Relaxed structures from a DFT study of interstitial K at the 90° Shockley partial in Si (Fd-3m)

They can include metastable forms and reference structures, such as a clean host or a free molecule. Learned potentials proposed many of the starting structures, and made any amorphous part.

The defect in the dipole's cell (KSi576, charge +3), relaxed in r2SCAN:
577
Lattice="18.8602 -18.9094 0.0129 21.0645 18.9094 -0.0214 0 0 15.3992" pbc="T T T"
Si 19.648 -16.147 0.016
Si 21.84 -15.347 0.018
Si 15.076 -12.993 0.013
Si 21.74 -12.987 0.012
Si 17.296 -12.203 0.014
Si 23.927 -12.16 0.01
Si 10.557 -9.847 0.015
Si 17.257 -9.837 0.011
Si 23.9 -9.816 0.007
Si 19.481 -9.059 0.009
Si 19.502 -6.699 0.011
Si 26.13 -6.691 0
Si 8.264 -5.884 0.008
Si 15.067 -5.895 0.004
Si 21.726 -5.92 0.008
Si 28.348 -5.92 0.019
Si 21.81 -3.564 0.011
Si 28.398 -3.567 0.034
Si 15.16 -3.529 0.004
Si 3.693 -2.757 0.018
Si 17.43 -2.758 0.004
Si 24.037 -2.798 0.006
Si 17.72 -0.406 0.013
Si 1.098 0.399 0.026
Si 19.953 0.398 -0.005
Si 20.246 2.749 0.007
Si 34.04 2.705 0.015
Si 7.343 2.79 0
Si 13.742 2.894 0.016
Si 22.491 3.548 0.006
Si 15.95 3.605 0.006
Si 29.337 3.563 0.048
Si 36.247 3.551 0.004
Si 16.016 5.942 0.009
Si 22.614 5.908 0.005
Si 29.365 5.923 0.022
Si 18.227 6.708 0.003
Si 24.856 6.686 0.006
Si 31.632 6.666 -0.003
Si 11.646 9.064 -0.01
Si 18.254 9.056 0.005
Si 24.895 9.053 0.003
Si 13.853 9.828 0.023
Si 20.462 9.848 -0.002
Si 27.13 9.833 0.013
Si 20.432 12.206 -0.004
Si 27.108 12.208 0
Si 16.037 12.926 -0.012
Si 22.642 12.995 -0.006
Si 22.546 15.356 -0.009
Si 18.127 16.132 -0.013
Si 30.629 -2.838 0.15
Si 3.359 -0.397 0.079
Si 7.634 0.427 0.071
Si 13.833 12.162 0.056
Si 13.344 0.612 0.262
Si 31.33 -0.632 0.69
Si 11.132 0.616 1.254
Si 33.468 -0.63 1.693
Si 11.718 -3.426 1.805
Si 10.577 2.867 1.759
Si 16.337 -16.143 1.943
Si 18.539 -15.343 1.943
Si 18.425 -12.985 1.937
Si 25.026 -12.958 1.921
Si 13.901 -12.252 1.935
Si 20.633 -12.199 1.935
Si 13.892 -9.86 1.928
Si 20.594 -9.84 1.932
Si 27.188 -9.816 1.906
Si 16.13 -9.064 1.937
Si 29.408 -9.091 1.923
Si 9.434 -9.037 1.943
Si 22.803 -9.046 1.933
Si 29.404 -6.77 1.931
Si 16.158 -6.687 1.941
Si 22.825 -6.695 1.932
Si 9.438 -6.634 1.93
Si 18.402 -5.912 1.938
Si 25.042 -5.918 1.925
Si 11.687 -5.823 1.868
Si 25.121 -3.568 1.93
Si 4.841 -3.534 1.947
Si 18.499 -3.546 1.944
Si 33.782 -2.929 1.937
Si 20.745 -2.758 1.936
Si 14.051 -2.702 1.908
Si 20.987 -0.401 1.933
Si 27.552 -0.446 1.898
Si 23.234 0.4 1.909
Si 37.737 0.408 1.918
Si 23.585 2.747 1.929
Si 4.082 2.761 1.932
Si 16.96 2.756 1.937
Si 32.74 3.388 1.923
Si 19.184 3.545 1.935
Si 25.87 3.517 1.948
Si 6.236 3.608 1.903
Si 12.712 3.73 1.92
Si 32.726 5.805 1.919
Si 19.297 5.902 1.931
Si 25.978 5.89 1.928
Si 12.735 6.037 1.93
Si 14.951 6.739 1.933
Si 21.52 6.698 1.93
Si 8.346 6.77 1.861
Si 28.266 9.046 1.943
Si 14.956 9.068 1.945
Si 21.56 9.06 1.928
Si 17.16 9.842 1.93
Si 23.784 9.848 1.927
Si 17.129 12.185 1.93
Si 23.763 12.214 1.923
Si 19.322 12.986 1.922
Si 25.987 13.008 1.926
Si 19.224 15.34 1.915
Si 21.413 16.143 1.915
Si 21.103 18.503 1.925
Si 31.6 -6.005 2.018
Si 27.338 -2.799 1.958
Si 7.066 -2.708 1.954
Si 14.52 -0.374 2.009
Si 4.49 0.413 1.998
Si 16.734 0.4 1.963
Si 30.383 2.658 2.032
Si 28.241 6.651 1.976
Si 31.587 -3.678 2.093
Si 6.799 -0.342 2.105
Si 29.856 0.298 2.359
Si 11.23 -0.343 3.459
Si 34.298 0.35 3.705
Si 9.473 3.684 3.694
Si 26.09 -9.07 3.838
Si 12.775 -9.033 3.845
Si 12.789 -6.634 3.823
Si 10.659 -2.65 3.752
Si 24.276 -0.408 3.83
Si 36.599 -0.415 3.791
Si 1.12 0.406 3.847
Si 26.494 0.376 3.792
Si 33.994 2.711 3.825
Si 13.682 2.782 3.826
Si 36.22 3.537 3.832
Si 9.451 6.009 3.764
Si 24.912 9.069 3.849
Si 20.423 12.196 3.848
Si 27.152 12.257 3.848
Si 22.632 12.985 3.846
Si 22.529 15.344 3.841
Si 18.125 16.144 3.84
Si 19.655 -16.144 3.868
Si 21.844 -15.343 3.868
Si 15.067 -13.006 3.856
Si 21.735 -12.99 3.861
Si 17.291 -12.212 3.859
Si 23.93 -12.195 3.856
Si 10.548 -9.871 3.862
Si 17.26 -9.846 3.857
Si 23.889 -9.85 3.854
Si 19.484 -9.062 3.856
Si 19.514 -6.699 3.856
Si 26.09 -6.742 3.85
Si 28.307 -6.041 3.852
Si 15.047 -5.873 3.863
Si 21.738 -5.908 3.855
Si 8.327 -5.804 3.864
Si 28.325 -3.735 3.864
Si 21.837 -3.551 3.854
Si 34.838 -3.626 3.892
Si 15.116 -3.496 3.871
Si 8.316 -3.39 3.853
Si 3.668 -2.767 3.863
Si 24.062 -2.763 3.851
Si 17.405 -2.746 3.869
Si 3.348 -0.406 3.869
Si 17.695 -0.394 3.931
Si 13.424 0.425 3.901
Si 19.956 0.397 3.889
Si 20.256 2.749 3.861
Si 26.977 2.703 3.881
Si 7.299 2.892 3.854
Si 22.503 3.545 3.857
Si 15.897 3.554 3.857
Si 29.357 5.824 3.916
Si 15.992 5.907 3.859
Si 22.626 5.91 3.852
Si 31.609 6.634 3.852
Si 18.209 6.686 3.853
Si 24.87 6.694 3.853
Si 11.645 6.775 3.85
Si 18.243 9.037 3.852
Si 11.639 9.095 3.857
Si 13.859 9.818 3.876
Si 20.451 9.837 3.852
Si 27.151 9.867 3.86
Si 13.845 12.142 3.909
Si 16.032 12.943 3.866
Si 30.464 -2.877 4.028
Si 29.318 3.423 3.981
Si 7.708 0.603 4.119
Si 29.9 -0.635 4.565
Si 9.909 0.606 5.122
Si 27.675 -0.617 5.53
Si 10.447 2.851 5.626
Si 11.706 -3.438 5.737
Si 33.422 -0.437 5.714
Si 37.721 0.399 5.707
Si 8.36 6.749 5.713
Si 21.121 18.512 5.743
Si 16.306 -16.152 5.783
Si 18.518 -15.355 5.789
Si 18.413 -12.994 5.787
Si 25.025 -12.943 5.794
Si 13.941 -12.206 5.78
Si 20.624 -12.208 5.786
Si 13.913 -9.83 5.768
Si 20.585 -9.85 5.784
Si 27.194 -9.827 5.759
Si 22.793 -9.061 5.778
Si 29.402 -9.064 5.792
Si 9.431 -9.049 5.788
Si 16.147 -9.049 5.779
Si 16.175 -6.681 5.777
Si 22.812 -6.713 5.781
Si 29.398 -6.742 5.8
Si 9.436 -6.648 5.784
Si 31.605 -6.002 5.842
Si 18.417 -5.908 5.779
Si 25.023 -5.946 5.775
Si 11.68 -5.834 5.761
Si 25.081 -3.61 5.78
Si 4.827 -3.55 5.779
Si 18.522 -3.547 5.78
Si 27.291 -2.901 5.77
Si 20.77 -2.754 5.78
Si 33.71 -2.799 5.781
Si 7.037 -2.709 5.769
Si 14.009 -2.698 5.817
Si 21.05 -0.402 5.792
Si 4.332 0.409 5.819
Si 16.565 0.407 5.849
Si 23.288 0.403 5.777
Si 16.945 2.749 5.786
Si 4.087 2.773 5.78
Si 23.594 2.753 5.783
Si 19.178 3.538 5.781
Si 25.868 3.531 5.786
Si 32.862 3.51 5.782
Si 6.246 3.63 5.798
Si 12.658 3.585 5.752
Si 12.703 5.93 5.761
Si 19.295 5.899 5.779
Si 25.973 5.897 5.781
Si 32.785 5.882 5.773
Si 14.915 6.697 5.783
Si 21.522 6.689 5.776
Si 28.229 6.665 5.811
Si 14.939 9.038 5.799
Si 21.56 9.052 5.775
Si 28.261 9.051 5.787
Si 17.15 9.811 5.777
Si 23.785 9.836 5.775
Si 17.13 12.153 5.776
Si 23.76 12.203 5.769
Si 19.317 12.985 5.771
Si 25.981 12.995 5.771
Si 19.226 15.345 5.767
Si 21.418 16.146 5.766
Si 31.582 -3.68 5.9
Si 6.536 -0.375 5.88
Si 14.249 -0.336 5.948
Si 30.637 2.681 5.888
Si 31.241 0.376 6.182
Si 9.815 -0.376 7.306
Si 26.765 0.335 7.537
Si 10.411 -2.682 7.595
Si 24.441 -0.41 7.643
Si 34.53 0.37 7.596
Si 9.468 3.676 7.585
Si 9.442 5.998 7.641
Si 19.651 -16.146 7.712
Si 21.842 -15.347 7.715
Si 15.072 -12.994 7.71
Si 21.74 -12.988 7.71
Si 17.294 -12.202 7.713
Si 23.927 -12.161 7.709
Si 10.55 -9.865 7.714
Si 17.259 -9.835 7.709
Si 23.899 -9.817 7.706
Si 12.784 -9.053 7.695
Si 19.485 -9.053 7.708
Si 26.108 -9.037 7.684
Si 12.811 -6.669 7.672
Si 19.514 -6.69 7.71
Si 26.127 -6.697 7.699
Si 8.265 -5.885 7.708
Si 15.065 -5.898 7.703
Si 21.741 -5.903 7.706
Si 28.341 -5.931 7.719
Si 28.385 -3.586 7.73
Si 34.812 -3.634 7.684
Si 8.189 -3.512 7.697
Si 15.159 -3.532 7.703
Si 21.844 -3.542 7.709
Si 3.695 -2.756 7.717
Si 17.43 -2.758 7.703
Si 24.078 -2.754 7.701
Si 17.723 -0.407 7.71
Si 36.74 -0.411 7.656
Si 1.108 0.4 7.722
Si 19.958 0.397 7.69
Si 20.255 2.748 7.706
Si 27.024 2.695 7.669
Si 34.022 2.704 7.707
Si 7.344 2.789 7.699
Si 13.739 2.894 7.715
Si 29.333 3.432 7.745
Si 22.505 3.544 7.707
Si 15.946 3.607 7.706
Si 36.234 3.55 7.699
Si 29.364 5.83 7.721
Si 16.015 5.942 7.709
Si 22.62 5.904 7.705
Si 31.611 6.643 7.697
Si 11.648 6.74 7.681
Si 18.226 6.708 7.702
Si 24.863 6.679 7.707
Si 24.898 9.047 7.703
Si 11.645 9.061 7.688
Si 18.254 9.054 7.704
Si 13.852 9.826 7.724
Si 20.461 9.848 7.698
Si 27.132 9.828 7.713
Si 20.433 12.206 7.695
Si 27.11 12.205 7.7
Si 16.028 12.938 7.687
Si 22.642 12.995 7.694
Si 22.549 15.356 7.69
Si 18.114 16.133 7.687
Si 3.366 -0.397 7.776
Si 7.635 0.427 7.77
Si 13.829 12.16 7.758
Si 30.599 -2.85 7.857
Si 13.338 0.613 7.961
Si 31.142 -0.607 8.37
Si 11.128 0.617 8.955
Si 33.357 -0.609 9.356
Si 11.717 -3.427 9.504
Si 10.575 2.867 9.46
Si 16.341 -16.142 9.629
Si 18.542 -15.341 9.636
Si 18.426 -12.983 9.634
Si 25.025 -12.959 9.62
Si 13.9 -12.253 9.634
Si 20.634 -12.197 9.633
Si 13.892 -9.861 9.626
Si 20.596 -9.838 9.63
Si 27.187 -9.819 9.605
Si 16.13 -9.063 9.635
Si 29.408 -9.098 9.623
Si 9.434 -9.04 9.64
Si 22.805 -9.043 9.631
Si 29.403 -6.78 9.627
Si 16.161 -6.686 9.638
Si 22.83 -6.69 9.631
Si 9.437 -6.637 9.628
Si 18.405 -5.909 9.634
Si 25.046 -5.911 9.624
Si 11.687 -5.825 9.566
Si 25.134 -3.559 9.627
Si 4.843 -3.534 9.646
Si 18.507 -3.543 9.638
Si 33.752 -2.9 9.628
Si 20.755 -2.754 9.627
Si 14.049 -2.703 9.605
Si 21.021 -0.4 9.608
Si 27.61 -0.434 9.569
Si 23.286 0.392 9.554
Si 37.747 0.409 9.593
Si 23.616 2.74 9.621
Si 4.082 2.76 9.631
Si 16.958 2.756 9.634
Si 32.741 3.386 9.624
Si 19.183 3.545 9.628
Si 25.914 3.493 9.618
Si 6.236 3.608 9.602
Si 12.71 3.73 9.62
Si 32.725 5.802 9.616
Si 19.297 5.901 9.628
Si 25.99 5.871 9.622
Si 12.734 6.037 9.63
Si 14.95 6.739 9.633
Si 21.52 6.697 9.626
Si 8.346 6.768 9.561
Si 28.27 9.032 9.636
Si 14.956 9.067 9.644
Si 21.561 9.059 9.626
Si 17.159 9.841 9.626
Si 23.784 9.848 9.623
Si 17.128 12.185 9.62
Si 23.764 12.214 9.621
Si 19.322 12.986 9.619
Si 25.987 13.009 9.623
Si 19.225 15.339 9.607
Si 21.414 16.142 9.61
Si 21.109 18.504 9.613
Si 31.596 -6.008 9.72
Si 27.351 -2.789 9.655
Si 7.067 -2.707 9.654
Si 14.517 -0.374 9.705
Si 4.493 0.414 9.697
Si 16.73 0.4 9.655
Si 30.39 2.643 9.727
Si 28.252 6.633 9.657
Si 31.572 -3.682 9.791
Si 6.801 -0.341 9.805
Si 29.805 0.338 10.032
Si 11.23 -0.343 11.159
Si 34.328 0.348 11.333
Si 26.459 0.386 11.415
Si 9.472 3.684 11.395
Si 26.09 -9.071 11.537
Si 12.778 -9.029 11.543
Si 26.089 -6.743 11.549
Si 12.79 -6.631 11.521
Si 28.31 -6.051 11.548
Si 21.834 -3.552 11.549
Si 24.059 -2.765 11.543
Si 10.66 -2.65 11.451
Si 24.252 -0.408 11.512
Si 36.62 -0.414 11.46
Si 1.121 0.407 11.54
Si 34.023 2.71 11.506
Si 13.681 2.782 11.526
Si 22.504 3.543 11.535
Si 36.24 3.541 11.524
Si 22.627 5.908 11.546
Si 9.45 6.009 11.464
Si 31.616 6.641 11.549
Si 24.871 6.693 11.537
Si 18.243 9.037 11.549
Si 24.912 9.068 11.543
Si 20.451 9.837 11.55
Si 27.151 9.867 11.548
Si 20.423 12.195 11.545
Si 27.152 12.257 11.543
Si 22.632 12.985 11.544
Si 22.529 15.344 11.537
Si 18.129 16.143 11.529
Si 19.654 -16.144 11.564
Si 21.844 -15.343 11.567
Si 15.073 -13.003 11.552
Si 21.735 -12.99 11.559
Si 17.295 -12.21 11.556
Si 23.93 -12.195 11.555
Si 10.55 -9.866 11.559
Si 23.888 -9.851 11.553
Si 17.262 -9.844 11.555
Si 19.486 -9.061 11.554
Si 19.514 -6.699 11.554
Si 15.049 -5.871 11.56
Si 21.737 -5.909 11.552
Si 8.327 -5.803 11.561
Si 28.33 -3.745 11.555
Si 34.841 -3.629 11.562
Si 15.118 -3.494 11.567
Si 8.315 -3.39 11.552
Si 3.669 -2.767 11.561
Si 17.407 -2.745 11.562
Si 3.349 -0.406 11.566
Si 17.698 -0.394 11.616
Si 13.424 0.425 11.599
Si 19.96 0.396 11.559
Si 20.257 2.748 11.55
Si 26.988 2.703 11.585
Si 7.298 2.892 11.555
Si 15.896 3.553 11.554
Si 29.363 5.833 11.613
Si 15.992 5.906 11.558
Si 18.209 6.685 11.55
Si 11.644 6.774 11.551
Si 11.64 9.094 11.558
Si 13.86 9.816 11.576
Si 13.848 12.14 11.605
Si 16.034 12.942 11.554
Si 30.46 -2.862 11.729
Si 29.341 3.434 11.673
Si 7.707 0.603 11.82
Si 29.893 -0.616 12.249
Si 9.908 0.606 12.822
Si 27.501 -0.692 13.162
Si 10.447 2.851 13.327
Si 11.708 -3.436 13.436
Si 33.584 -0.48 13.365
Si 23.239 0.41 13.447
Si 37.729 0.4 13.392
Si 8.36 6.75 13.413
Si 21.126 18.512 13.437
Si 16.312 -16.153 13.48
Si 18.521 -15.355 13.488
Si 18.413 -12.995 13.486
Si 25.024 -12.943 13.494
Si 13.961 -12.188 13.479
Si 20.623 -12.211 13.485
Si 20.581 -9.854 13.484
Si 13.921 -9.817 13.467
Si 27.195 -9.825 13.459
Si 22.789 -9.069 13.477
Si 29.403 -9.062 13.493
Si 9.432 -9.043 13.485
Si 16.154 -9.043 13.478
Si 16.176 -6.676 13.475
Si 22.8 -6.724 13.481
Si 29.402 -6.739 13.499
Si 9.436 -6.644 13.483
Si 25.01 -5.963 13.475
Si 31.611 -5.999 13.539
Si 18.417 -5.907 13.477
Si 11.681 -5.831 13.46
Si 25.049 -3.632 13.478
Si 4.826 -3.55 13.478
Si 18.516 -3.547 13.476
Si 27.266 -2.965 13.464
Si 20.761 -2.757 13.474
Si 33.741 -2.839 13.473
Si 7.036 -2.709 13.468
Si 14.012 -2.697 13.516
Si 21.016 -0.402 13.477
Si 4.328 0.408 13.52
Si 16.572 0.406 13.543
Si 16.947 2.749 13.483
Si 4.084 2.773 13.481
Si 23.568 2.758 13.474
Si 19.179 3.537 13.473
Si 25.833 3.548 13.46
Si 32.944 3.549 13.471
Si 6.244 3.63 13.499
Si 12.659 3.584 13.453
Si 12.704 5.929 13.462
Si 19.295 5.898 13.476
Si 25.964 5.911 13.474
Si 32.808 5.914 13.468
Si 14.916 6.696 13.483
Si 21.521 6.689 13.472
Si 28.22 6.686 13.494
Si 14.94 9.037 13.498
Si 21.56 9.052 13.473
Si 28.257 9.066 13.481
Si 17.151 9.81 13.474
Si 23.784 9.836 13.47
Si 17.133 12.152 13.469
Si 23.759 12.203 13.467
Si 19.318 12.985 13.468
Si 25.98 12.994 13.468
Si 19.229 15.344 13.46
Si 21.42 16.146 13.463
Si 31.592 -3.675 13.588
Si 6.534 -0.375 13.581
Si 14.255 -0.335 13.645
Si 30.739 2.758 13.556
Si 31.469 0.363 13.768
Si 9.815 -0.375 15.006
K 29.111 0.775 15.004
Si 10.411 -2.682 15.294
Si 26.475 0.292 15.267
Si 34.578 0.373 15.298
Si 9.468 3.676 15.285
Si 9.442 5.999 15.34
Si 12.791 -9.044 15.395
Si 26.11 -9.034 15.384
Si 12.814 -6.662 15.373
Si 34.834 -3.651 15.386
Si 8.189 -3.511 15.396
Si 24.245 -0.451 15.365
Si 36.777 -0.409 15.357
Si 26.912 2.74 15.379
Si 11.648 6.741 15.381
